Relaxed point defects in Al2Zn3GeSe8 (P-4)

Each is one defect in a periodic cell, named by the atoms that it adds and removes. Nearby atoms may have rearranged, and its site needn't be the most stable one. Unless it was free, the lattice is the bulk crystal's, which may come from another functional.

Al in place of one Se atom (Al9Ge4Se31Zn12, charge -1), loosely relaxed in r2SCAN+rVV10:
56
Lattice="10.8749 0 0 0 10.8749 0 0 0 11.1427" pbc="T T T"
Al 2.715 2.658 0.006
Al 5.446 5.39 0.016
Al 8.146 8.136 0.02
Al 5.435 10.83 0.028
Se 1.426 1.204 1.4
Se 6.885 1.251 1.416
Se 9.38 4.148 1.388
Se 1.379 6.711 1.42
Se 4.006 4.11 1.466
Se 6.861 6.674 1.463
Se 3.964 9.572 1.477
Se 9.417 9.594 1.458
Zn 0.299 2.992 2.66
Zn 5.332 8.034 2.799
Zn 5.465 2.643 2.852
Zn 10.841 8.152 2.85
Al 1.651 4.58 3.909
Se 9.585 1.448 4.027
Se 6.943 4.131 4.12
Se 1.519 9.536 4.14
Se 6.79 9.537 4.079
Se 3.985 1.277 4.158
Se 3.794 6.5 4.191
Se 9.401 6.729 4.17
Zn 0.064 0.092 5.548
Ge 8.256 2.723 5.531
Ge 2.756 2.935 5.492
Ge 8.121 8.167 5.511
Zn 5.427 0.007 5.572
Zn 0.161 5.516 5.58
Zn 5.479 5.345 5.672
Ge 2.649 8.101 5.662
Se 9.572 9.429 6.932
Se 6.78 1.507 6.99
Se 1.336 1.579 7
Se 9.62 3.997 7.003
Se 6.709 6.969 7.037
Se 4.148 9.349 7.027
Se 4.244 3.903 7.162
Se 1.242 7.016 7.227
Zn 2.706 0.03 8.261
Zn 2.762 5.423 8.314
Zn 8.15 5.436 8.281
Zn 8.166 10.861 8.292
Se 4.184 1.38 9.713
Se 9.611 1.402 9.671
Se 1.305 3.999 9.728
Se 6.714 3.996 9.69
Se 4.177 6.845 9.748
Se 9.579 6.871 9.692
Se 1.287 9.439 9.685
Se 6.725 9.428 9.713
Al 8.152 2.686 11.098
Al 10.826 5.4 11.122
Al 2.712 8.15 11.134
Al 10.857 10.836 11.123

Al in place of one Se atom (Al9Ge4Se31Zn12, charge -3), relaxed in r2SCAN+rVV10:
56
Lattice="10.8749 0 0 0 10.8749 0 0 0 11.1427" pbc="T T T"
Al 5.429 5.372 0.007
Al 5.417 10.826 0.025
Al 2.665 2.653 0.073
Al 8.079 8.136 0.082
Se 1.388 1.186 1.432
Se 6.873 1.262 1.404
Se 9.391 4.136 1.374
Se 1.338 6.749 1.375
Se 3.95 9.533 1.441
Se 9.378 9.608 1.439
Se 4.006 4.096 1.47
Se 6.804 6.649 1.485
Zn 0.334 3.026 2.721
Zn 5.471 2.651 2.871
Zn 5.208 7.935 2.852
Zn 10.809 8.207 2.854
Al 1.753 4.636 3.883
Se 9.556 1.511 4.022
Se 6.718 9.484 4.05
Se 1.429 9.649 3.951
Se 3.997 1.253 4.137
Se 6.923 4.148 4.122
Se 3.732 6.409 4.178
Se 9.426 6.696 4.154
Zn 0.049 0.064 5.425
Ge 2.743 2.926 5.464
Ge 8.11 8.142 5.464
Zn 5.425 0.004 5.59
Ge 8.243 2.757 5.57
Zn 5.401 5.326 5.635
Zn 0.224 5.499 5.556
Ge 2.589 8.232 5.845
Se 1.324 1.546 6.939
Se 9.569 9.402 6.887
Se 6.792 1.47 6.985
Se 9.652 4.045 6.989
Se 6.687 6.948 6.993
Se 4.244 3.836 7.16
Se 4.424 9.553 7.266
Se 1.08 6.795 7.391
Zn 2.792 0.104 8.227
Zn 8.177 5.475 8.241
Zn 2.712 5.332 8.283
Zn 8.142 10.797 8.268
Se 1.304 9.466 9.64
Se 9.583 1.36 9.667
Se 6.736 4.012 9.675
Se 4.155 6.791 9.711
Se 6.711 9.409 9.74
Se 4.161 1.444 9.799
Se 1.279 3.94 9.761
Se 9.506 6.902 9.752
Al 8.153 2.686 11.086
Al 10.816 5.406 11.093
Al 2.696 8.138 11.074
Al 10.864 10.814 11.119

Al in place of one Se atom (Al9Ge4Se31Zn12, charge +2, atomic moments summing to 0.5 μB), relaxed in r2SCAN+rVV10:
56
Lattice="10.8749 0 0 0 10.8749 0 0 0 11.1427" pbc="T T T"
Al 5.423 5.463 0.028
Al 8.151 8.149 0.002
Al 5.434 10.839 0.005
Al 10.845 10.854 0.019
Se 6.887 1.236 1.418
Se 9.347 4.22 1.438
Se 1.423 1.251 1.495
Se 3.99 4.053 1.521
Se 1.384 6.692 1.457
Se 6.867 6.684 1.459
Se 3.96 9.616 1.482
Se 9.402 9.603 1.47
Zn 10.751 2.706 2.634
Zn 5.431 8.152 2.74
Zn 10.81 8.18 2.848
Zn 5.508 2.56 2.916
Al 2.274 4.913 3.252
Se 3.966 1.207 4.134
Se 9.455 1.324 4.123
Se 6.945 4.113 4.119
Se 9.308 6.716 4.073
Se 1.487 9.547 4.113
Se 6.869 9.558 4.132
Se 3.942 6.631 4.174
Ge 2.747 2.887 5.378
Zn 0.059 0.036 5.607
Ge 8.145 2.683 5.586
Ge 2.634 8.141 5.614
Ge 8.125 8.171 5.584
Zn 5.424 10.858 5.632
Zn 5.525 5.334 5.684
Zn 10.575 5.65 5.763
Se 1.32 1.612 6.946
Se 4.1 9.319 7.041
Se 9.602 9.376 7
Se 6.73 1.48 7.077
Se 4.213 3.864 7.062
Se 9.575 3.91 7.055
Se 1.283 6.85 7.076
Se 6.7 6.961 7.065
Zn 2.675 0.049 8.252
Zn 2.783 5.332 8.323
Zn 8.175 10.839 8.343
Zn 8.12 5.435 8.356
Se 4.157 1.398 9.707
Se 9.612 1.424 9.706
Se 1.28 3.972 9.722
Se 6.651 4 9.725
Se 4.134 6.835 9.73
Se 9.605 6.865 9.701
Se 6.705 9.411 9.704
Se 1.275 9.455 9.721
Al 2.672 2.629 11.125
Al 8.124 2.691 11.116
Al 10.828 5.383 11.108
Al 2.749 8.189 11.133

Al in place of one Se atom (Al9Ge4Se31Zn12, charge -2, atomic moments summing to 0.7 μB), loosely relaxed in r2SCAN+rVV10:
56
Lattice="10.8749 0 0 0 10.8749 0 0 0 11.1427" pbc="T T T"
Al 2.695 2.658 0.036
Al 5.445 5.376 0.006
Al 8.122 8.141 0.043
Al 5.427 10.834 0.032
Se 1.414 1.194 1.414
Se 6.885 1.256 1.416
Se 9.391 4.143 1.384
Se 1.372 6.728 1.403
Se 4.013 4.103 1.459
Se 6.847 6.659 1.463
Se 3.961 9.551 1.465
Se 9.398 9.599 1.461
Zn 0.329 3.012 2.679
Zn 5.278 7.968 2.808
Zn 5.472 2.654 2.861
Zn 10.846 8.183 2.853
Al 1.711 4.617 3.895
Se 9.592 1.485 4.022
Se 6.942 4.142 4.12
Se 3.782 6.409 4.142
Se 6.741 9.505 4.066
Se 1.484 9.595 4.067
Se 3.994 1.283 4.158
Se 9.433 6.717 4.163
Zn 0.066 0.087 5.502
Ge 8.265 2.742 5.547
Ge 2.746 2.941 5.491
Ge 8.118 8.154 5.484
Zn 5.432 0.017 5.589
Zn 5.442 5.332 5.645
Zn 0.202 5.515 5.58
Ge 2.659 8.144 5.72
Se 9.569 9.421 6.907
Se 6.796 1.49 6.991
Se 1.328 1.572 6.988
Se 9.649 4.027 7.001
Se 6.702 6.953 7.012
Se 4.265 9.452 7.137
Se 4.247 3.879 7.167
Se 1.185 6.94 7.295
Zn 2.744 0.068 8.258
Zn 2.735 5.39 8.296
Zn 8.169 5.455 8.262
Zn 8.161 10.833 8.287
Se 9.606 1.384 9.672
Se 1.293 3.98 9.745
Se 6.737 4 9.681
Se 4.168 6.818 9.733
Se 9.552 6.888 9.717
Se 6.712 9.425 9.724
Se 1.297 9.459 9.673
Se 4.175 1.414 9.755
Al 8.16 2.683 11.097
Al 10.824 5.409 11.115
Al 2.711 8.145 11.108
Al 10.855 10.824 11.131

Ge in place of one Se atom (Al8Ge5Se31Zn12, charge -2), relaxed in r2SCAN+rVV10:
56
Lattice="10.8749 0 0 0 10.8749 0 0 0 11.1427" pbc="T T T"
Al 0.039 5.384 0.02
Al 5.416 5.367 0.042
Al 2.79 2.47 0.286
Se 9.237 9.524 1.344
Se 6.894 1.289 1.399
Se 6.821 6.671 1.45
Se 1.442 6.756 1.413
Se 4.06 9.599 1.357
Se 4.028 4.149 1.539
Se 9.401 4.216 1.459
Ge 1.166 1.136 1.625
Zn 0.033 8.365 2.661
Zn 10.829 2.747 2.853
Zn 5.551 2.783 2.851
Zn 5.381 8.12 2.853
Se 1.425 10.21 3.402
Se 4.071 1.327 4.137
Se 9.244 1.406 4.131
Se 9.589 6.817 4.095
Se 6.927 9.566 4.111
Se 1.482 4.163 4.158
Se 6.947 4.24 4.205
Se 3.886 6.804 4.177
Zn 0.062 0.088 5.298
Ge 8.23 8.156 5.518
Ge 2.747 2.722 5.559
Zn 5.361 5.54 5.573
Ge 2.435 8.352 5.568
Zn 5.44 10.807 5.647
Ge 8.088 2.743 5.658
Zn 0.078 5.466 5.674
Se 9.691 9.449 6.874
Se 1.309 1.457 6.971
Se 4.168 3.932 7.027
Se 6.786 6.978 7.019
Se 6.664 1.489 7.116
Se 9.592 3.933 7.05
Se 4.176 9.342 7.075
Se 1.277 6.792 7.245
Zn 8.203 10.845 8.243
Zn 8.172 5.429 8.302
Zn 2.781 10.853 8.311
Zn 2.674 5.272 8.426
Se 6.745 9.391 9.618
Se 4.194 1.423 9.728
Se 9.611 1.382 9.662
Se 6.743 4.005 9.718
Se 4.182 6.773 9.703
Se 9.619 6.808 9.697
Se 1.286 9.399 9.651
Se 1.354 3.828 9.92
Al 8.221 2.71 11.125
Al 8.091 8.029 11.086
Al 2.746 8.144 11.081
Al 10.803 10.749 11.14
Al 5.515 10.845 11.07

Ge in place of one Se atom (Al8Ge5Se31Zn12, charge -1, atomic moments summing to 0.5 μB), relaxed in r2SCAN+rVV10:
56
Lattice="10.8749 0 0 0 10.8749 0 0 0 11.1427" pbc="T T T"
Al 2.779 2.654 0.05
Al 8.219 2.706 0.008
Al 5.457 5.433 0.001
Al 0.044 10.79 0.034
Se 6.867 1.278 1.416
Se 4.028 4.217 1.446
Se 1.432 6.729 1.409
Se 6.866 6.712 1.437
Se 3.971 9.649 1.416
Se 9.374 9.554 1.425
Ge 1.436 1.232 1.47
Se 9.472 4.153 1.473
Zn 0.119 2.651 2.83
Zn 5.445 2.749 2.782
Zn 5.431 8.193 2.778
Zn 10.851 8.161 2.78
Se 3.953 1.32 4.108
Se 9.384 1.326 4.125
Se 6.936 4.142 4.125
Se 3.949 6.746 4.078
Se 9.389 6.72 4.116
Se 1.477 9.602 4.087
Se 6.924 9.599 4.113
Se 1.486 4.193 4.168
Zn 5.438 5.46 5.541
Ge 2.695 8.153 5.546
Zn 5.432 0.015 5.575
Zn 10.873 0.032 5.555
Ge 2.714 2.74 5.577
Ge 8.127 2.687 5.595
Zn 10.856 5.438 5.613
Ge 8.152 8.155 5.558
Se 9.565 3.926 7.043
Se 4.142 3.987 7.016
Se 1.251 6.974 7.047
Se 6.704 6.959 7.033
Se 4.115 9.39 6.995
Se 9.554 9.412 7.006
Se 1.286 1.514 7.05
Se 6.651 1.524 7.087
Zn 8.122 0.016 8.331
Zn 8.145 5.435 8.3
Zn 2.695 5.458 8.327
Zn 2.717 0.002 8.356
Se 4.242 1.436 9.629
Se 1.267 9.371 9.632
Se 9.613 1.377 9.705
Se 1.326 3.995 9.713
Se 6.753 4.005 9.724
Se 9.607 6.827 9.692
Se 4.188 6.861 9.692
Se 6.714 9.41 9.695
Al 5.448 0.002 11.103
Al 0.018 5.39 11.14
Al 8.156 8.115 11.126
Al 2.721 8.164 11.103

Ge in place of one Zn atom (Al8Ge5Se32Zn11, charge +2), relaxed in r2SCAN+rVV10:
56
Lattice="10.8749 0 0 0 10.8749 0 0 0 11.1427" pbc="T T T"
Al 8.154 2.738 0.001
Al 5.436 5.433 -0.001
Se 1.47 1.247 1.414
Se 6.878 1.277 1.433
Se 1.437 6.706 1.432
Se 6.881 6.703 1.429
Se 9.401 9.64 1.444
Se 3.989 4.189 1.46
Se 9.428 4.182 1.465
Se 3.994 9.607 1.453
Zn 0.067 2.734 2.709
Zn 10.806 8.129 2.711
Zn 5.428 2.715 2.778
Zn 5.453 8.152 2.779
Se 3.949 1.26 4.094
Se 9.439 1.266 4.125
Se 1.485 4.148 4.096
Se 6.951 4.116 4.109
Se 3.939 6.732 4.098
Se 9.403 6.7 4.095
Se 1.449 9.588 4.123
Se 6.938 9.594 4.1
Ge 2.753 2.739 5.499
Ge 8.13 8.112 5.497
Ge 8.118 2.74 5.64
Zn 0.014 5.43 5.576
Zn 5.451 5.436 5.571
Ge 2.754 8.105 5.628
Ge 0.006 10.87 5.562
Zn 5.45 10.873 5.568
Se 1.238 1.467 7.022
Se 4.117 3.935 7.019
Se 9.581 3.951 7.037
Se 6.726 6.974 7.041
Se 4.143 9.394 7.029
Se 9.591 9.445 7.002
Se 6.684 1.512 7.064
Se 1.254 6.956 7.057
Zn 8.135 5.438 8.349
Zn 2.716 5.452 8.345
Zn 8.128 0.079 8.405
Zn 2.724 10.814 8.402
Se 4.169 1.428 9.681
Se 9.629 1.461 9.709
Se 1.285 3.994 9.693
Se 6.701 3.997 9.7
Se 4.183 6.871 9.688
Se 9.603 6.869 9.687
Se 1.253 9.41 9.712
Se 6.717 9.44 9.687
Al 2.742 2.731 11.138
Al 10.869 5.428 11.131
Al 2.734 8.147 11.135
Al 8.155 8.155 11.135
Al 5.438 10.872 11.142
Al 10.873 10.87 11.14

Ge in place of one Al atom (Al7Ge5Se32Zn12, charge -1), relaxed in r2SCAN+rVV10:
56
Lattice="10.8749 0 0 0 10.8749 0 0 0 11.1427" pbc="T T T"
Al 8.094 8.192 -0.001
Ge 2.488 2.824 0.125
Al 5.485 5.403 0.051
Al 10.853 10.781 0.071
Se 6.897 1.259 1.408
Se 9.507 4.155 1.401
Se 1.427 6.681 1.38
Se 6.906 6.718 1.444
Se 4.022 9.594 1.429
Se 9.372 9.563 1.483
Se 4.137 4.263 1.602
Se 1.354 0.983 1.651
Zn 10.866 2.634 2.796
Zn 5.512 2.71 2.807
Zn 0.007 8.13 2.783
Zn 5.443 8.13 2.799
Se 1.493 9.617 4.034
Se 4.013 1.275 4.111
Se 9.325 1.31 4.142
Se 1.485 4.096 4.098
Se 6.942 4.156 4.115
Se 9.426 6.693 4.126
Se 3.921 6.751 4.101
Se 6.927 9.556 4.126
Zn 10.872 0.004 5.508
Zn 5.423 5.447 5.52
Zn 5.48 0.001 5.611
Ge 2.739 2.691 5.552
Ge 8.154 2.765 5.624
Zn 0.051 5.419 5.598
Ge 8.171 8.127 5.561
Ge 2.691 8.201 5.559
Se 1.291 1.478 7.01
Se 4.147 3.951 6.997
Se 6.713 6.93 7.02
Se 1.288 6.96 7.035
Se 4.151 9.398 7.033
Se 9.594 9.384 6.993
Se 6.71 1.516 7.089
Se 9.641 3.95 7.087
Zn 2.722 5.463 8.283
Zn 8.176 5.455 8.318
Zn 8.169 10.871 8.305
Zn 2.745 0.02 8.353
Se 1.054 4.148 9.394
Se 9.651 1.367 9.729
Se 4.118 1.488 9.737
Se 6.758 4.002 9.715
Se 4.197 6.806 9.718
Se 9.529 6.959 9.69
Se 1.302 9.429 9.72
Se 6.682 9.482 9.684
Al 10.848 5.483 11.025
Al 5.405 0.044 11.118
Al 8.203 2.704 11.132
Al 2.753 8.132 11.129

Al in place of one Zn atom (Al17Ge8Se64Zn23, charge +1), relaxed in r2SCAN+rVV10:
112
Lattice="-10.8749 -10.8749 0 10.8749 -10.8749 0 0 -10.8749 11.1427" pbc="T T T"
Al 0.007 -16.31 -0.001
Al -2.717 -13.599 0.007
Al 2.715 -13.611 0.012
Al -5.442 -10.865 0
Al -0.001 -10.876 0.013
Al 5.437 -10.884 0.002
Al 2.709 -8.155 0.01
Al -2.724 -8.145 0.011
Al -5.44 -5.44 0
Al -0.011 -5.44 0.001
Al 5.434 -5.436 0.001
Se 1.449 -20.491 1.427
Se -1.436 -17.59 1.434
Se 3.999 -17.584 1.44
Se -4.008 -15.042 1.446
Se 6.872 -15.044 1.439
Se 3.999 -12.15 1.441
Se -6.875 -12.144 1.438
Se -1.434 -12.15 1.446
Se 9.42 -12.134 1.423
Se -4.001 -9.604 1.443
Se 1.429 -9.601 1.449
Se 6.869 -9.605 1.442
Se 4.003 -6.706 1.446
Se 1.429 -4.16 1.44
Se 1.433 -15.051 1.456
Se -1.439 -6.701 1.452
Zn -5.445 -19.038 2.814
Zn 0.036 -19.02 2.758
Zn 5.443 -19.027 2.801
Zn -5.437 -13.587 2.81
Zn -0.002 -13.597 2.821
Zn 5.432 -13.602 2.801
Zn 10.831 -13.606 2.757
Zn -0.008 -8.156 2.822
Se 1.449 -23.041 4.135
Se -1.452 -20.466 4.133
Se 3.937 -20.471 4.097
Se -3.934 -17.622 4.12
Se 1.481 -17.593 4.106
Se 6.927 -17.605 4.118
Se -6.947 -15.011 4.111
Se -1.502 -15.029 4.111
Se 3.941 -15.029 4.11
Se 9.382 -15.045 4.093
Se -3.948 -12.168 4.118
Se 1.492 -12.168 4.117
Se 6.929 -12.161 4.102
Se -1.502 -9.592 4.111
Se 3.938 -9.593 4.109
Se 1.491 -6.73 4.118
Ge 2.735 -19.011 5.53
Ge 8.152 -13.61 5.526
Ge 2.745 -24.479 5.616
Al 0.001 -21.752 5.574
Ge -8.153 -19.033 5.573
Ge -2.732 -19.017 5.619
Zn -10.864 -16.315 5.576
Zn -5.434 -16.307 5.577
Zn -0.007 -16.291 5.578
Zn 5.44 -16.306 5.571
Ge -2.716 -13.593 5.576
Ge 2.722 -13.594 5.57
Zn -5.424 -10.865 5.57
Zn 0.003 -10.87 5.574
Zn 5.426 -10.877 5.568
Ge -2.713 -8.156 5.571
Se 1.289 -25.685 7.046
Se -1.278 -23.206 7.02
Se -4.16 -20.259 7.044
Se 1.292 -20.301 7.01
Se 6.73 -20.252 7.029
Se -6.717 -17.809 7.032
Se -1.269 -17.813 7.049
Se 4.144 -17.823 7.034
Se 9.598 -17.807 7.032
Se -4.142 -14.819 7.033
Se 1.292 -14.815 7.032
Se 6.75 -14.8 7.027
Se -1.279 -12.375 7.033
Se 4.158 -12.374 7.031
Se 1.292 -9.375 7.031
Se 4.172 -23.242 7.052
Zn -8.148 -16.318 8.337
Zn -2.719 -16.31 8.34
Zn 2.714 -16.31 8.327
Zn 8.167 -16.315 8.328
Zn -2.72 -10.88 8.318
Zn 2.721 -10.872 8.319
Zn 2.733 -21.791 8.388
Zn -2.73 -21.707 8.383
Se 1.27 -28.623 9.695
Se -1.272 -25.753 9.707
Se 4.161 -25.755 9.709
Se -4.163 -23.181 9.701
Se 1.254 -23.205 9.712
Se 6.695 -23.185 9.685
Se -6.708 -20.316 9.694
Se -1.263 -20.3 9.722
Se 4.154 -20.319 9.712
Se 9.592 -20.321 9.7
Se -4.171 -17.75 9.697
Se 1.266 -17.746 9.699
Se 6.703 -17.741 9.691
Se -1.277 -14.878 9.706
Se 4.16 -14.883 9.703
Se 1.27 -12.306 9.691
Al -8.147 -19.031 11.132
Al 8.148 -19.038 11.134
Al -2.736 -13.598 11.13
Al 2.716 -13.59 11.136
Al -0.003 -10.874 11.13

Ge in place of one Al atom (Al15Ge9Se64Zn24, charge +1), relaxed in r2SCAN+rVV10:
112
Lattice="-10.8749 -10.8749 0 10.8749 -10.8749 0 0 -10.8749 11.1427" pbc="T T T"
Al -2.745 -19.009 0.026
Al -5.441 -16.308 0.009
Al -0.001 -16.307 0.002
Al -8.138 -13.62 0.025
Al -2.723 -13.594 0.003
Al -0.002 -10.873 -0.001
Al 2.715 -8.159 0.003
Al -0.005 -5.442 0.001
Se -1.429 -17.589 1.446
Se 4.008 -17.588 1.44
Se -4.005 -15.042 1.446
Se 1.431 -15.04 1.441
Se 6.867 -15.031 1.445
Se -6.87 -12.149 1.439
Se -1.434 -12.147 1.439
Se 4.004 -12.146 1.434
Se -4.006 -9.605 1.438
Se 1.433 -9.604 1.443
Se 6.871 -9.605 1.444
Se -1.435 -6.711 1.438
Se 4.003 -6.709 1.442
Se 1.429 -20.495 1.465
Se 9.452 -12.128 1.452
Se 1.428 -4.165 1.451
Zn -5.441 -19.025 2.826
Zn 5.446 -19.036 2.814
Zn -5.441 -13.604 2.825
Zn -0.005 -13.593 2.812
Zn 5.425 -13.586 2.821
Zn 0.002 -8.157 2.81
Zn 0.041 -24.477 2.864
Zn -0.042 -19.023 2.863
Se 1.504 -23.03 4.14
Se -1.514 -20.475 4.127
Se 3.938 -20.463 4.106
Se -3.941 -17.6 4.116
Se 1.486 -17.604 4.117
Se 6.93 -17.602 4.117
Se -6.941 -15.034 4.113
Se -1.501 -15.035 4.097
Se 3.936 -15.027 4.112
Se 9.38 -15.023 4.107
Se -3.944 -12.168 4.109
Se 1.496 -12.167 4.109
Se 6.931 -12.164 4.113
Se -1.503 -9.589 4.101
Se 3.938 -9.592 4.106
Se 1.495 -6.725 4.105
Ge -2.714 -24.462 5.573
Zn -5.43 -21.73 5.573
Zn -0.003 -21.743 5.591
Ge -8.147 -19.02 5.559
Ge -2.725 -19.025 5.582
Ge 2.721 -19.03 5.575
Zn -10.856 -16.307 5.571
Zn -5.434 -16.309 5.574
Zn -0.012 -16.3 5.576
Zn 5.44 -16.305 5.573
Ge -8.14 -13.598 5.585
Ge -2.72 -13.607 5.557
Ge 2.721 -13.589 5.57
Zn -5.436 -10.885 5.571
Zn 0.002 -10.869 5.551
Ge -2.71 -8.155 5.567
Se 1.292 -25.686 7.035
Se -1.281 -23.252 7.041
Se 4.163 -23.248 7.043
Se 6.733 -20.254 7.029
Se -4.147 -20.248 7.041
Se 1.293 -20.248 7.034
Se -6.713 -17.816 7.033
Se -1.279 -17.811 7.037
Se 4.159 -17.81 7.033
Se 9.596 -17.808 7.033
Se -4.149 -14.809 7.028
Se 1.293 -14.807 7.035
Se 6.73 -14.81 7.028
Se -1.269 -12.387 7.009
Se 4.156 -12.367 7.035
Se 1.283 -9.365 7.009
Zn 2.718 -21.752 8.326
Zn -2.716 -21.747 8.327
Zn -8.147 -16.313 8.312
Zn -2.727 -16.315 8.313
Zn 2.712 -16.321 8.321
Zn 8.162 -16.303 8.32
Zn -2.73 -10.922 8.27
Zn 2.73 -10.836 8.277
Se 1.268 -28.62 9.696
Se -1.278 -25.757 9.709
Se 4.161 -25.753 9.7
Se -4.169 -23.184 9.695
Se 1.267 -23.182 9.696
Se 6.705 -23.181 9.688
Se -6.716 -20.321 9.697
Se -1.276 -20.317 9.704
Se 4.158 -20.318 9.704
Se 9.604 -20.329 9.687
Se -4.173 -17.749 9.692
Se 1.266 -17.746 9.7
Se 6.709 -17.74 9.694
Se -1.279 -14.881 9.703
Se 4.154 -14.883 9.699
Se 1.249 -12.306 9.682
Ge 0.002 -32.618 11.14
Al 2.714 -24.469 11.138
Al -5.434 -21.751 11.138
Al 5.43 -21.745 11.14
Al -8.138 -19.012 11.117
Al -2.721 -19.033 11.137
Al -5.438 -16.308 11.131
Al -2.744 -13.612 11.115

Zn in place of one Al atom (Al15Ge8Se64Zn25, charge -1), relaxed in r2SCAN+rVV10:
112
Lattice="-10.8749 -10.8749 0 10.8749 -10.8749 0 0 -10.8749 11.1427" pbc="T T T"
Al 0.02 -21.734 0.04
Al -2.711 -19.025 0.002
Zn 2.718 -19.027 0.001
Al -5.434 -16.309 -0.001
Al 5.422 -16.325 0.038
Al -2.724 -13.592 0.002
Al 2.719 -13.607 -0.001
Al -0.004 -10.875 0
Al 5.439 -10.876 0.001
Al -2.738 -8.162 -0.001
Al 2.712 -8.156 0
Al -0.002 -5.433 0.001
Al 2.708 -2.706 0
Se -1.424 -17.583 1.434
Se -4.004 -15.041 1.449
Se 1.427 -15.045 1.433
Se 6.885 -15.031 1.44
Se 4.008 -12.152 1.437
Se 9.428 -12.156 1.435
Se -6.862 -12.146 1.428
Se -1.431 -12.146 1.443
Se -4.014 -9.606 1.438
Se 1.429 -9.598 1.443
Se 6.865 -9.595 1.441
Se -1.431 -6.717 1.433
Se 4.006 -6.712 1.436
Se 1.429 -4.161 1.445
Se 1.432 -20.529 1.483
Se 4.011 -17.533 1.479
Zn -0.011 -24.46 2.814
Zn 0.006 -19.082 2.767
Zn -5.444 -19.033 2.824
Zn 5.425 -18.989 2.772
Zn -5.445 -13.589 2.807
Zn 0.008 -13.6 2.805
Zn 5.44 -13.606 2.813
Zn -0.006 -8.153 2.824
Se 1.495 -23.03 4.102
Se -1.515 -20.464 4.113
Se 3.953 -20.451 4.096
Se -3.956 -17.603 4.127
Se 1.469 -17.621 4.102
Se 6.938 -17.608 4.119
Se -6.94 -15.021 4.109
Se -1.496 -15.025 4.11
Se 3.931 -15.041 4.095
Se 9.379 -15.028 4.116
Se -3.949 -12.165 4.117
Se 1.495 -12.172 4.114
Se 6.919 -12.169 4.122
Se -1.495 -9.587 4.121
Se 3.934 -9.587 4.12
Se 1.49 -6.731 4.126
Zn 0.004 -27.179 5.587
Ge -2.714 -24.465 5.572
Ge 2.716 -24.455 5.567
Zn -5.442 -21.746 5.586
Zn -0.002 -21.742 5.559
Zn 5.438 -21.727 5.568
Ge -8.15 -19.025 5.592
Ge -2.719 -19.034 5.577
Ge 2.724 -19.026 5.55
Ge 8.174 -19.011 5.582
Zn -5.453 -16.306 5.582
Zn 0.005 -16.32 5.568
Zn 5.442 -16.311 5.558
Ge -2.712 -13.588 5.572
Ge 2.736 -13.596 5.567
Zn 0.016 -10.868 5.575
Se 1.303 -25.681 7.025
Se -1.279 -23.243 7.031
Se 4.16 -23.238 7.029
Se 1.298 -20.253 7.015
Se -4.151 -20.248 7.039
Se 6.743 -20.25 7.028
Se -1.282 -17.811 7.039
Se 4.156 -17.81 7.026
Se -4.138 -14.818 7.027
Se 1.298 -14.821 7.019
Se 6.738 -14.826 7.022
Se -1.277 -12.368 7.037
Se 4.158 -12.383 7.036
Se 1.314 -9.398 7.039
Se -6.731 -17.792 7.052
Se 9.617 -17.814 7.058
Zn -2.728 -21.758 8.326
Zn 2.717 -21.749 8.318
Zn -2.721 -16.319 8.336
Zn 2.722 -16.315 8.318
Zn 8.174 -16.306 8.332
Zn -2.707 -10.864 8.337
Zn 2.678 -27.197 8.374
Zn -8.11 -21.741 8.374
Se 1.217 -28.616 9.658
Se 4.164 -25.763 9.714
Se -1.284 -25.741 9.714
Se -4.162 -23.197 9.699
Se 1.273 -23.179 9.7
Se 6.705 -23.179 9.691
Se -6.665 -20.323 9.671
Se -1.283 -20.322 9.707
Se 4.155 -20.32 9.709
Se 9.603 -20.324 9.723
Se -4.175 -17.737 9.706
Se 1.268 -17.744 9.697
Se 6.709 -17.741 9.696
Se -1.276 -14.88 9.704
Se 4.151 -14.885 9.712
Se 1.263 -12.3 9.703
Al 0.015 -27.204 11.108
Al 8.151 -24.467 11.141
Al -5.453 -21.732 11.106
